Relaxed crystal structures

CaMg2F6 (C2/m), relaxed in r2SCAN0:
{"group": "C2/m", "cell": {"a": 9.873, "b": 3.797, "c": 6.995, "beta": 118.03}, "sites": [["Ca", "2a", 0, 0, 0], ["Mg", "4i", 0.1729, 0, 0.5965], ["F", "4i", 0.016, 0, 0.6896], ["F", "4i", 0.2928, 0, 0.4215], ["F", "4i", 0.348, 0, 0.8813]]}

Ca7Mg16BeF48 (Cm), relaxed in r2SCAN0:
{"group": "Cm", "cell": {"a": 13.917, "b": 15.151, "c": 9.863, "beta": 117.78}, "sites": [["Be", "2a", 0.0714, 0, 0.0737], ["Ca", "4b", 0.002, 0.2506, -0.0069], ["Ca", "2a", -0.0022, 0.5, -0.0081], ["Ca", "4b", -0.0013, 0.1249, 0.5047], ["Ca", "4b", 0.0077, 0.3746, 0.5154], ["Mg", "2a", 0.8004, 0, 0.172], ["Mg", "4b", 0.8007, 0.2501, 0.1719], ["Mg", "2a", 0.8129, 0.5, 0.1878], ["Mg", "2a", 0.1971, 0, 0.8308], ["Mg", "4b", 0.204, 0.2501, 0.827], ["Mg", "2a", 0.2104, 0.5, 0.8334], ["Mg", "4b", 0.802, 0.125, 0.6734], ["Mg", "4b", 0.7962, 0.3752, 0.6712], ["Mg", "4b", 0.2062, 0.1233, 0.3302], ["Mg", "4b", 0.1969, 0.3745, 0.3217], ["F", "2a", 0.8472, 0, 0.0188], ["F", "4b", 0.8488, 0.2497, 0.0163], ["F", "2a", 0.8393, 0.5, 0.0151], ["F", "2a", 0.1462, 0, -0.0007], ["F", "4b", 0.1589, 0.2495, 0.9841], ["F", "2a", 0.1555, 0.5, 0.9846], ["F", "2a", 0.2351, 0, 0.3177], ["F", "4b", 0.1924, 0.2457, 0.2725], ["F", "2a", 0.2102, 0.5, 0.2925], ["F", "2a", 0.7853, 0, 0.6963], ["F", "4b", 0.7824, 0.2516, 0.6996], ["F", "2a", 0.7895, 0.5, 0.7086], ["F", "2a", 0.9391, 0, 0.3546], ["F", "4b", 0.9406, 0.2508, 0.3513], ["F", "2a", 0.952, 0.5, 0.3587], ["F", "2a", 0.0577, 0, 0.6565], ["F", "4b", 0.0599, 0.2482, 0.6564], ["F", "2a", 0.0608, 0.5, 0.6632], ["F", "4b", 0.8405, 0.1306, 0.5075], ["F", "4b", 0.8457, 0.3691, 0.5168], ["F", "4b", 0.1529, 0.1215, 0.4788], ["F", "4b", 0.1545, 0.3726, 0.4821], ["F", "4b", 0.2104, 0.1236, 0.7957], ["F", "4b", 0.21, 0.3746, 0.7895], ["F", "4b", 0.7871, 0.1266, 0.2065], ["F", "4b", 0.7902, 0.3755, 0.2052], ["F", "4b", 0.945, 0.1378, 0.8358], ["F", "4b", 0.94, 0.3739, 0.8429], ["F", "4b", 0.0677, 0.0881, 0.1408], ["F", "4b", 0.0546, 0.3772, 0.1462]]}

Ca7Mg16BeF48 (Pm), relaxed in r2SCAN0:
{"group": "Pm", "cell": {"a": 13.923, "b": 7.574, "c": 9.892, "beta": 118.22}, "sites": [["Be", "1a", 0.9848, 0, 0.1664], ["Ca", "1b", 0.0039, 0.5, -0.0008], ["Ca", "2c", 0.0024, 0.2561, 0.5071], ["Ca", "1a", 0.4986, 0, -0.0066], ["Ca", "1b", 0.5014, 0.5, -0.007], ["Ca", "2c", 0.5, 0.25, 0.504], ["Mg", "1a", 0.7928, 0, 0.1723], ["Mg", "1b", 0.8018, 0.5, 0.175], ["Mg", "1a", 0.1979, 0, 0.8317], ["Mg", "1b", 0.2041, 0.5, 0.8283], ["Mg", "2c", 0.803, 0.2505, 0.6767], ["Mg", "2c", 0.1965, 0.2461, 0.3259], ["Mg", "1a", 0.2948, 0, 0.1732], ["Mg", "1b", 0.2998, 0.5, 0.1692], ["Mg", "1a", 0.7079, 0, 0.826], ["Mg", "1b", 0.7048, 0.5, 0.8275], ["Mg", "2c", 0.2989, 0.2502, 0.6729], ["Mg", "2c", 0.7006, 0.251, 0.3292], ["F", "1a", 0.8621, 0, 0.037], ["F", "1b", 0.8497, 0.5, 0.0203], ["F", "1a", 0.1594, 0, 0.9898], ["F", "1b", 0.1592, 0.5, 0.9835], ["F", "1a", 0.2297, 0, 0.3218], ["F", "1b", 0.1682, 0.5, 0.2589], ["F", "1a", 0.7881, 0, 0.7042], ["F", "1b", 0.7722, 0.5, 0.6873], ["F", "1a", 0.9564, 0, 0.3142], ["F", "1b", 0.945, 0.5, 0.3502], ["F", "1a", 0.0595, 0, 0.6386], ["F", "1b", 0.0614, 0.5, 0.6526], ["F", "2c", 0.8447, 0.2445, 0.5133], ["F", "2c", 0.1546, 0.2524, 0.4863], ["F", "2c", 0.2108, 0.249, 0.7916], ["F", "2c", 0.796, 0.2478, 0.2144], ["F", "2c", 0.9434, 0.2862, 0.8388], ["F", "2c", 0.0434, 0.175, 0.1783], ["F", "1a", 0.3482, 0, 0.0198], ["F", "1b", 0.3491, 0.5, 0.0173], ["F", "1a", 0.6599, 0, 0.9817], ["F", "1b", 0.6598, 0.5, 0.9869], ["F", "1a", 0.7117, 0, 0.2922], ["F", "1b", 0.7137, 0.5, 0.2941], ["F", "1a", 0.2929, 0, 0.7089], ["F", "1b", 0.2924, 0.5, 0.713], ["F", "1a", 0.4392, 0, 0.3492], ["F", "1b", 0.4396, 0.5, 0.349], ["F", "1a", 0.5604, 0, 0.6561], ["F", "1b", 0.5585, 0.5, 0.6571], ["F", "2c", 0.3415, 0.2722, 0.5128], ["F", "2c", 0.6541, 0.2445, 0.4839], ["F", "2c", 0.7165, 0.249, 0.8018], ["F", "2c", 0.2822, 0.2567, 0.2094], ["F", "2c", 0.4443, 0.2496, 0.8434], ["F", "2c", 0.5616, 0.2502, 0.1472]]}

Ca7CuMg16F48 (C2/m), relaxed in r2SCAN0:
{"group": "C2/m", "cell": {"a": 13.809, "b": 15.119, "c": 9.861, "beta": 117.87}, "sites": [["Ca", "2a", 0, 0, 0], ["Ca", "4g", 0, 0.2547, 0], ["Ca", "4h", 0, 0.1246, 0.5], ["Ca", "4h", 0, 0.3744, 0.5], ["Cu", "2b", 0, 0.5, 0], ["Mg", "4i", 0.2043, 0, 0.8237], ["Mg", "4i", 0.3062, 0, 0.1709], ["Mg", "8j", 0.1994, 0.376, 0.3264], ["Mg", "8j", 0.2, 0.1249, 0.325], ["Mg", "8j", 0.2018, 0.2497, 0.8274], ["F", "4i", 0.0576, 0, 0.6537], ["F", "4i", 0.1636, 0, 0.9858], ["F", "4i", 0.211, 0, 0.2908], ["F", "4i", 0.2778, 0, 0.689], ["F", "4i", 0.3625, 0, 0.0125], ["F", "4i", 0.4458, 0, 0.3486], ["F", "8j", 0.0564, 0.1252, 0.1505], ["F", "8j", 0.0574, 0.3855, 0.1475], ["F", "8j", 0.0586, 0.2494, 0.6526], ["F", "8j", 0.1553, 0.129, 0.4839], ["F", "8j", 0.1546, 0.2499, 0.9829], ["F", "8j", 0.1556, 0.3728, 0.4858], ["F", "8j", 0.2041, 0.2507, 0.2847], ["F", "8j", 0.2081, 0.3753, 0.7926], ["F", "8j", 0.2128, 0.1249, 0.7951]]}

Ca7Mg16PtF48 (Cm), relaxed in r2SCAN0:
{"group": "Cm", "cell": {"a": 13.962, "b": 15.248, "c": 9.896, "beta": 117.87}, "sites": [["Pt", "2a", 0.0268, 0, 0.1397], ["Ca", "4b", -0.0014, 0.2533, -0.0122], ["Ca", "2a", 0.0048, 0.5, -0.0077], ["Ca", "4b", 0.0019, 0.1261, 0.5144], ["Ca", "4b", 0.0011, 0.3759, 0.5036], ["Mg", "2a", 0.8008, 0, 0.1796], ["Mg", "4b", 0.8003, 0.2501, 0.1732], ["Mg", "2a", 0.8018, 0.5, 0.1645], ["Mg", "2a", 0.1995, 0, 0.8291], ["Mg", "4b", 0.2038, 0.2503, 0.8281], ["Mg", "2a", 0.2112, 0.5, 0.8258], ["Mg", "4b", 0.8027, 0.1257, 0.6734], ["Mg", "4b", 0.7945, 0.3762, 0.6706], ["Mg", "4b", 0.202, 0.1306, 0.3294], ["Mg", "4b", 0.1989, 0.3759, 0.3239], ["F", "2a", 0.8643, 0, 0.0325], ["F", "4b", 0.8472, 0.2554, 0.0166], ["F", "2a", 0.8513, 0.5, 0.0123], ["F", "2a", 0.1643, 0, 0.9904], ["F", "4b", 0.1588, 0.2519, 0.9861], ["F", "2a", 0.1663, 0.5, 0.9836], ["F", "2a", 0.1887, 0, 0.2773], ["F", "4b", 0.2058, 0.2513, 0.2866], ["F", "2a", 0.2079, 0.5, 0.288], ["F", "2a", 0.7894, 0, 0.7009], ["F", "4b", 0.7809, 0.2521, 0.6967], ["F", "2a", 0.7846, 0.5, 0.7024], ["F", "2a", 0.9367, 0, 0.3611], ["F", "4b", 0.9389, 0.2511, 0.3535], ["F", "2a", 0.9367, 0.5, 0.3502], ["F", "2a", 0.0602, 0, 0.6527], ["F", "4b", 0.0604, 0.2545, 0.6564], ["F", "2a", 0.065, 0.5, 0.656], ["F", "4b", 0.8408, 0.1268, 0.5081], ["F", "4b", 0.8416, 0.3788, 0.513], ["F", "4b", 0.1515, 0.1241, 0.4794], ["F", "4b", 0.1541, 0.3759, 0.483], ["F", "4b", 0.2073, 0.125, 0.7891], ["F", "4b", 0.2209, 0.3753, 0.802], ["F", "4b", 0.7891, 0.1252, 0.2042], ["F", "4b", 0.7859, 0.3765, 0.2108], ["F", "4b", 0.9446, 0.1437, 0.8296], ["F", "4b", 0.9395, 0.377, 0.839], ["F", "4b", 0.0456, 0.1298, 0.1582], ["F", "4b", 0.0589, 0.377, 0.145]]}

Ca7AgMg16F48 (C2/m), relaxed in r2SCAN0:
{"group": "C2/m", "cell": {"a": 13.891, "b": 15.191, "c": 9.858, "beta": 117.72}, "sites": [["Ag", "2a", 0, 0, 0], ["Ca", "2b", 0, 0.5, 0], ["Ca", "4g", 0, 0.2498, 0], ["Ca", "4h", 0, 0.1256, 0.5], ["Ca", "4h", 0, 0.3752, 0.5], ["Mg", "4i", 0.1972, 0, 0.8261], ["Mg", "4i", 0.297, 0, 0.1757], ["Mg", "8j", 0.2002, 0.125, 0.3264], ["Mg", "8j", 0.2014, 0.2501, 0.827], ["Mg", "8j", 0.2018, 0.3753, 0.3268], ["F", "4i", 0.0563, 0, 0.6514], ["F", "4i", 0.1457, 0, 0.9855], ["F", "4i", 0.2137, 0, 0.2992], ["F", "4i", 0.2874, 0, 0.7071], ["F", "4i", 0.3391, 0, 0.0142], ["F", "4i", 0.4408, 0, 0.3474], ["F", "8j", 0.0579, 0.1259, 0.1522], ["F", "8j", 0.0589, 0.2509, 0.6522], ["F", "8j", 0.0592, 0.376, 0.1519], ["F", "8j", 0.1552, 0.1257, 0.4849], ["F", "8j", 0.1553, 0.2516, 0.9845], ["F", "8j", 0.1556, 0.3744, 0.4845], ["F", "8j", 0.2082, 0.1248, 0.7926], ["F", "8j", 0.2102, 0.2503, 0.292], ["F", "8j", 0.2128, 0.3751, 0.7954]]}

Ca7Mg16GeF48 (C2), relaxed in r2SCAN0:
{"group": "C2", "cell": {"a": 13.972, "b": 15.205, "c": 9.866, "beta": 117.79}, "sites": [["Ca", "2a", 0, 0, 0], ["Ca", "2a", 0, 0.2481, 0], ["Ca", "2a", 0, 0.4981, 0], ["Ca", "2a", 0, 0.7498, 0], ["Ca", "2b", 0, 0.1217, 0.5], ["Ca", "2b", 0, 0.3694, 0.5], ["Ca", "2b", 0, 0.6165, 0.5], ["Mg", "4c", 0.1991, 0.624, 0.3229], ["Mg", "4c", 0.1996, 0.4986, 0.8242], ["Mg", "4c", 0.2014, 0.0003, 0.8298], ["Mg", "4c", 0.2007, 0.8737, 0.3268], ["Mg", "4c", 0.2021, 0.3736, 0.3263], ["Mg", "4c", 0.2035, 0.124, 0.3311], ["Mg", "4c", 0.203, 0.75, 0.8267], ["Mg", "4c", 0.2043, 0.2488, 0.8295], ["Ge", "2b", 0, 0.8583, 0.5], ["F", "4c", 0.0552, 0.6234, 0.152], ["F", "4c", 0.0566, 0.4951, 0.6511], ["F", "4c", 0.0571, 0.7551, 0.6423], ["F", "4c", 0.0594, 0.0117, 0.6677], ["F", "4c", 0.0594, 0.8757, 0.1515], ["F", "4c", 0.0597, 0.3729, 0.1521], ["F", "4c", 0.0627, 0.2472, 0.6538], ["F", "4c", 0.0637, 0.124, 0.1521], ["F", "4c", 0.1523, 0.6254, 0.4805], ["F", "4c", 0.1527, 0.7517, 0.9781], ["F", "4c", 0.1541, 0.4971, 0.9821], ["F", "4c", 0.1546, 0.8627, 0.4849], ["F", "4c", 0.1561, 0.2468, 0.985], ["F", "4c", 0.1562, 0.3731, 0.4844], ["F", "4c", 0.1583, 0.0016, 0.9917], ["F", "4c", 0.1585, 0.1267, 0.489], ["F", "4c", 0.1997, 0.6248, 0.7807], ["F", "4c", 0.2057, 0.7492, 0.2866], ["F", "4c", 0.2112, 0.2484, 0.2914], ["F", "4c", 0.2115, 0.3736, 0.7931], ["F", "4c", 0.2116, 0.4986, 0.2951], ["F", "4c", 0.2123, 0.8748, 0.7961], ["F", "4c", 0.2152, 0.9993, 0.2998], ["F", "4c", 0.2226, 0.1249, 0.8064]]}

Ca7Mg16GeF48 (P1), relaxed in r2SCAN0:
{"group": "P1", "cell": {"a": 19.736, "b": 7.605, "c": 6.995, "alpha": 89.8, "beta": 117.76, "gamma": 90.13}, "sites": [["Ge", "1a", 1.0004, 0.042, 0.0149], ["Ca", "1a", -0.005, 0.5214, -0.0063], ["Ca", "1a", 0.4993, 0.0003, -0.0013], ["Ca", "1a", 0.5004, 0.4997, 0.001], ["Ca", "1a", 0.2515, 0.2503, 0.0043], ["Ca", "1a", 0.2497, 0.7502, 0.0021], ["Ca", "1a", 0.7466, 0.2501, -0.0078], ["Ca", "1a", 0.7532, 0.749, 0.0021], ["Mg", "1a", 0.0884, 0.0006, 0.5977], ["Mg", "1a", 0.0869, 0.5004, 0.5994], ["Mg", "1a", 0.5866, -0.0013, 0.5957], ["Mg", "1a", 0.5861, 0.5001, 0.5952], ["Mg", "1a", 0.9116, 0.0018, 0.3962], ["Mg", "1a", 0.9136, 0.4994, 0.4023], ["Mg", "1a", 0.4139, 0.0004, 0.4047], ["Mg", "1a", 0.4135, 0.5005, 0.4046], ["Mg", "1a", 0.3369, 0.2495, 0.5978], ["Mg", "1a", 0.3371, 0.75, 0.6003], ["Mg", "1a", 0.8354, 0.2472, 0.59], ["Mg", "1a", 0.8349, 0.7498, 0.5966], ["Mg", "1a", 0.1652, 0.2503, 0.4141], ["Mg", "1a", 0.1643, 0.748, 0.4029], ["Mg", "1a", 0.6631, 0.2503, 0.4014], ["Mg", "1a", 0.662, 0.7499, 0.3981], ["F", "1a", 0.0056, 0.0038, 0.6618], ["F", "1a", 0.0073, 0.4978, 0.6896], ["F", "1a", 0.5082, 0.0024, 0.6893], ["F", "1a", 0.5079, 0.4975, 0.6896], ["F", "1a", 0.99, 0.032, 0.2855], ["F", "1a", 0.9928, 0.4969, 0.3121], ["F", "1a", 0.4921, 0.0045, 0.3104], ["F", "1a", 0.4917, 0.4954, 0.3105], ["F", "1a", 0.2597, 0.2454, 0.6949], ["F", "1a", 0.2579, 0.7526, 0.6915], ["F", "1a", 0.7584, 0.2508, 0.6869], ["F", "1a", 0.7542, 0.7491, 0.6826], ["F", "1a", 0.2407, 0.2496, 0.3117], ["F", "1a", 0.2445, 0.7517, 0.3156], ["F", "1a", 0.7411, 0.253, 0.3065], ["F", "1a", 0.7416, 0.7447, 0.3081], ["F", "1a", 0.1468, 0.0002, 0.4216], ["F", "1a", 0.1514, 0.4976, 0.4388], ["F", "1a", 0.6462, 0.0005, 0.4192], ["F", "1a", 0.6447, 0.4994, 0.4163], ["F", "1a", 0.8495, -0.0011, 0.5659], ["F", "1a", 0.8557, 0.4974, 0.5853], ["F", "1a", 0.3548, 0, 0.5824], ["F", "1a", 0.3533, 0.4997, 0.5793], ["F", "1a", 0.395, 0.2503, 0.4191], ["F", "1a", 0.3984, 0.7502, 0.4269], ["F", "1a", 0.8958, 0.2507, 0.4223], ["F", "1a", 0.8946, 0.7496, 0.4135], ["F", "1a", 0.1053, 0.25, 0.5847], ["F", "1a", 0.1007, 0.751, 0.57], ["F", "1a", 0.606, 0.2496, 0.585], ["F", "1a", 0.5998, 0.7496, 0.5672], ["F", "1a", 0.1751, 0.0001, 0.8811], ["F", "1a", 0.1743, 0.5, 0.8832], ["F", "1a", 0.674, -0.0054, 0.8791], ["F", "1a", 0.674, 0.504, 0.8778], ["F", "1a", 0.8254, 0.0048, 0.1134], ["F", "1a", 0.8262, 0.4949, 0.1179], ["F", "1a", 0.3264, -0.0008, 0.122], ["F", "1a", 0.3261, 0.5018, 0.1209], ["F", "1a", 0.4242, 0.2507, 0.8812], ["F", "1a", 0.424, 0.7488, 0.884], ["F", "1a", 0.9254, 0.239, 0.8892], ["F", "1a", 0.9136, 0.7413, 0.8878], ["F", "1a", 0.0695, 0.2516, 0.131], ["F", "1a", 0.082, 0.7268, 0.1213], ["F", "1a", 0.576, 0.2494, 0.1174], ["F", "1a", 0.5752, 0.7512, 0.1147]]}

LiCa7Mg16F48 (P2), relaxed in r2SCAN0:
{"group": "P2", "cell": {"a": 9.861, "b": 7.606, "c": 12.644, "beta": 104.91}, "sites": [["Li", "1a", 0, 0, 0], ["Ca", "1a", 0, 0.5839, 0], ["Ca", "1b", 0, 0.3002, 0.5], ["Ca", "1b", 0, 0.8011, 0.5], ["Ca", "1c", 0.5, 0.2997, 0], ["Ca", "1c", 0.5, 0.8015, 0], ["Ca", "1d", 0.5, 0.051, 0.5], ["Ca", "1d", 0.5, 0.5497, 0.5], ["Mg", "2e", 0.1208, 0.3006, 0.798], ["Mg", "2e", 0.1224, 0.0493, 0.2925], ["Mg", "2e", 0.1263, 0.5521, 0.2956], ["Mg", "2e", 0.1271, 0.8043, 0.8017], ["Mg", "2e", 0.3653, 0.0497, 0.1956], ["Mg", "2e", 0.3748, 0.2996, 0.7041], ["Mg", "2e", 0.3755, 0.5505, 0.1996], ["Mg", "2e", 0.3758, 0.8011, 0.7026], ["F", "2e", 0.0754, 0.2948, 0.9636], ["F", "2e", 0.0775, 0.7989, 0.2876], ["F", "2e", 0.0819, 0.3027, 0.2843], ["F", "2e", 0.0817, 0.5487, 0.8066], ["F", "2e", 0.0875, 0.0545, 0.7851], ["F", "2e", 0.0896, 0.5494, 0.4376], ["F", "2e", 0.0913, 0.0519, 0.4383], ["F", "2e", 0.0967, 0.8169, 0.9442], ["F", "2e", 0.1627, 0.0432, 0.1493], ["F", "2e", 0.1708, 0.3106, 0.6563], ["F", "2e", 0.1717, 0.7932, 0.6562], ["F", "2e", 0.1731, 0.555, 0.1527], ["F", "2e", 0.3218, 0.3019, 0.8487], ["F", "2e", 0.3265, 0.052, 0.3424], ["F", "2e", 0.329, 0.5493, 0.3438], ["F", "2e", 0.3293, 0.7987, 0.8456], ["F", "2e", 0.4038, 0.5501, 0.0553], ["F", "2e", 0.4058, 0.051, 0.0558], ["F", "2e", 0.4069, 0.3005, 0.5599], ["F", "2e", 0.4066, 0.8002, 0.5585], ["F", "2e", 0.4181, 0.0508, 0.7124], ["F", "2e", 0.4176, 0.8008, 0.2085], ["F", "2e", 0.4188, 0.2996, 0.2058], ["F", "2e", 0.4187, 0.5498, 0.7126]]}

LiCa7Mg16F48 (P2), relaxed in r2SCAN:
{"group": "P2", "cell": {"a": 9.918, "b": 7.647, "c": 12.692, "beta": 104.98}, "sites": [["Li", "1a", 0, -0.0001, 0], ["Ca", "1a", 0, 0.5842, 0], ["Ca", "1b", 0, 0.3003, 0.5], ["Ca", "1b", 0, 0.8012, 0.5], ["Ca", "1c", 0.5, 0.2997, 0], ["Ca", "1c", 0.5, 0.8015, 0], ["Ca", "1d", 0.5, 0.051, 0.5], ["Ca", "1d", 0.5, 0.5497, 0.5], ["Mg", "2e", 0.1206, 0.3007, 0.7986], ["Mg", "2e", 0.1226, 0.0494, 0.2929], ["Mg", "2e", 0.1267, 0.5521, 0.2962], ["Mg", "2e", 0.1273, 0.8041, 0.8019], ["Mg", "2e", 0.3648, 0.0498, 0.195], ["Mg", "2e", 0.3744, 0.2996, 0.7038], ["Mg", "2e", 0.3753, 0.5505, 0.1991], ["Mg", "2e", 0.3756, 0.8011, 0.7022], ["F", "2e", 0.0783, 0.2965, 0.9629], ["F", "2e", 0.0779, 0.799, 0.2879], ["F", "2e", 0.0823, 0.3027, 0.2847], ["F", "2e", 0.0818, 0.5491, 0.8062], ["F", "2e", 0.0876, 0.0543, 0.7853], ["F", "2e", 0.0905, 0.5495, 0.4387], ["F", "2e", 0.0919, 0.052, 0.4392], ["F", "2e", 0.0976, 0.8161, 0.945], ["F", "2e", 0.1619, 0.0435, 0.1487], ["F", "2e", 0.1703, 0.3106, 0.6562], ["F", "2e", 0.1714, 0.7932, 0.6558], ["F", "2e", 0.1727, 0.555, 0.1525], ["F", "2e", 0.3219, 0.302, 0.8491], ["F", "2e", 0.3269, 0.0521, 0.3425], ["F", "2e", 0.3295, 0.5492, 0.3441], ["F", "2e", 0.3296, 0.7988, 0.8458], ["F", "2e", 0.4031, 0.5502, 0.0542], ["F", "2e", 0.4047, 0.051, 0.0545], ["F", "2e", 0.4064, 0.3005, 0.5591], ["F", "2e", 0.4061, 0.8002, 0.5577], ["F", "2e", 0.4179, 0.0509, 0.7123], ["F", "2e", 0.4173, 0.8009, 0.2081], ["F", "2e", 0.4188, 0.2996, 0.2052], ["F", "2e", 0.4185, 0.5498, 0.7125]]}

LiCa7Mg16F48 (C2), relaxed in r2SCAN:
{"group": "C2", "cell": {"a": 19.829, "b": 7.641, "c": 12.667, "beta": 105.01}, "sites": [["Li", "2a", 0, -0.0007, 0], ["Ca", "2a", 0, 0.5842, 0], ["Ca", "2b", 0, 0.3003, 0.5], ["Ca", "2b", 0, 0.801, 0.5], ["Ca", "4c", 0.2543, 0.3014, -0.0067], ["Ca", "4c", 0.2508, 0.0504, 0.4927], ["Mg", "4c", 0.0601, 0.3015, 0.8002], ["Mg", "4c", 0.06, 0.0483, 0.2919], ["Mg", "4c", 0.0644, 0.553, 0.2968], ["Mg", "4c", 0.0645, 0.803, 0.8022], ["Mg", "4c", 0.181, 0.0519, 0.1935], ["Mg", "4c", 0.1862, 0.3021, 0.7035], ["Mg", "4c", 0.1885, 0.5497, 0.1999], ["Mg", "4c", 0.1887, 0.7992, 0.702], ["F", "4c", 0.0395, 0.2965, 0.9639], ["F", "4c", 0.0377, 0.7985, 0.2882], ["F", "4c", 0.0419, 0.3028, 0.2832], ["F", "4c", 0.0403, 0.5493, 0.8076], ["F", "4c", 0.0448, 0.0542, 0.786], ["F", "4c", 0.0463, 0.5488, 0.4395], ["F", "4c", 0.0451, 0.0525, 0.4383], ["F", "4c", 0.0503, 0.816, 0.9463], ["F", "4c", 0.0795, 0.0411, 0.1468], ["F", "4c", 0.0843, 0.3135, 0.6567], ["F", "4c", 0.0865, 0.7912, 0.6558], ["F", "4c", 0.0872, 0.5587, 0.153], ["F", "4c", 0.1605, 0.3071, 0.8488], ["F", "4c", 0.1616, 0.0413, 0.3404], ["F", "4c", 0.1662, 0.5595, 0.3457], ["F", "4c", 0.1659, 0.7933, 0.8462], ["F", "4c", 0.2016, 0.5388, 0.0545], ["F", "4c", 0.2022, 0.0637, 0.054], ["F", "4c", 0.2023, 0.2925, 0.5587], ["F", "4c", 0.2032, 0.8084, 0.557], ["F", "4c", 0.2074, 0.0518, 0.7182], ["F", "4c", 0.2109, 0.8021, 0.1968], ["F", "4c", 0.2068, 0.2995, 0.2163], ["F", "4c", 0.2114, 0.5492, 0.7055]]}

LiCa7Mg16F48 (P1), relaxed in r2SCAN:
{"group": "P1", "cell": {"a": 19.831, "b": 7.642, "c": 10.469, "alpha": 79.51, "beta": 142.26, "gamma": 89.98}, "sites": [["Li", "1a", 0.0003, 0.0508, 0.0037], ["Ca", "1a", -0.0021, 0.4675, -0.004], ["Ca", "1a", 0.4924, 0.0026, -0.0111], ["Ca", "1a", 0.5068, 0.497, 0.0107], ["Ca", "1a", 0.2436, 0.252, -0.0115], ["Ca", "1a", 0.2574, 0.7502, 0.0033], ["Ca", "1a", 0.7596, 0.2451, 0.0194], ["Ca", "1a", 0.7392, 0.7522, -0.0111], ["Mg", "1a", 0.0109, 0.9044, 0.389], ["Mg", "1a", 0.0118, 0.3994, 0.3994], ["Mg", "1a", 0.5177, 0.8981, 0.4059], ["Mg", "1a", 0.5136, 0.3991, 0.4035], ["Mg", "1a", 0.2614, 0.1477, 0.3924], ["Mg", "1a", 0.2587, 0.6514, 0.3963], ["Mg", "1a", 0.769, 0.1462, 0.4205], ["Mg", "1a", 0.7685, 0.6464, 0.41], ["Mg", "1a", 0.9867, 0.0964, 0.6105], ["Mg", "1a", 0.9894, 0.6028, 0.5995], ["Mg", "1a", 0.4866, 0.1021, 0.5975], ["Mg", "1a", 0.4818, 0.5997, 0.5934], ["Mg", "1a", 0.2321, 0.3518, 0.5885], ["Mg", "1a", 0.2299, 0.8557, 0.5811], ["Mg", "1a", 0.7384, 0.3453, 0.6093], ["Mg", "1a", 0.7407, 0.8485, 0.6025], ["F", "1a", 0.0653, 0.9399, 0.2938], ["F", "1a", 0.0645, 0.4143, 0.3016], ["F", "1a", 0.573, 0.9076, 0.3131], ["F", "1a", 0.5715, 0.4323, 0.3167], ["F", "1a", 0.32, 0.1647, 0.3062], ["F", "1a", 0.3115, 0.6808, 0.2997], ["F", "1a", 0.8198, 0.1775, 0.3196], ["F", "1a", 0.8204, 0.6658, 0.3112], ["F", "1a", 0.9339, 0.0845, 0.7083], ["F", "1a", 0.9355, 0.5671, 0.6951], ["F", "1a", 0.4289, 0.085, 0.685], ["F", "1a", 0.4266, 0.5701, 0.6864], ["F", "1a", 0.1799, 0.3195, 0.6857], ["F", "1a", 0.1787, 0.8377, 0.6823], ["F", "1a", 0.6804, 0.3349, 0.6967], ["F", "1a", 0.6875, 0.8169, 0.6978], ["F", "1a", 0.2559, 0.8909, 0.4239], ["F", "1a", 0.2354, 0.4041, 0.386], ["F", "1a", 0.7641, 0.8861, 0.4458], ["F", "1a", 0.7467, 0.3975, 0.4204], ["F", "1a", 0.5116, 0.1391, 0.4372], ["F", "1a", 0.4921, 0.6499, 0.4066], ["F", "1a", -0.0133, 0.1515, 0.3962], ["F", "1a", 0.0088, 0.6427, 0.4314], ["F", "1a", 0.7416, 0.1029, 0.5756], ["F", "1a", 0.7698, 0.5955, 0.6215], ["F", "1a", 0.254, 0.1061, 0.5822], ["F", "1a", 0.235, 0.6096, 0.5534], ["F", "1a", 1.0079, 0.3502, 0.5955], ["F", "1a", 0.9942, 0.8595, 0.5709], ["F", "1a", 0.4877, 0.3604, 0.5599], ["F", "1a", 0.508, 0.8496, 0.5961], ["F", "1a", 0.1031, 0.2093, 0.107], ["F", "1a", 0.076, 0.7335, 0.0706], ["F", "1a", 0.6072, 0.2097, 0.1293], ["F", "1a", 0.6073, 0.7268, 0.1218], ["F", "1a", 0.3552, 0.4638, 0.1109], ["F", "1a", 0.3582, 0.9796, 0.1156], ["F", "1a", 0.8514, 0.4832, 0.1126], ["F", "1a", 0.8496, 0.9613, 0.108], ["F", "1a", 0.8963, 0.26, 0.8946], ["F", "1a", 0.926, 0.7743, 0.9311], ["F", "1a", 0.393, 0.2892, 0.8754], ["F", "1a", 0.392, 0.773, 0.8748], ["F", "1a", 0.1488, 0.0202, 0.8865], ["F", "1a", 0.149, 0.5359, 0.8904], ["F", "1a", 0.6446, 0.0374, 0.8891], ["F", "1a", 0.6418, 0.5189, 0.8842]]}
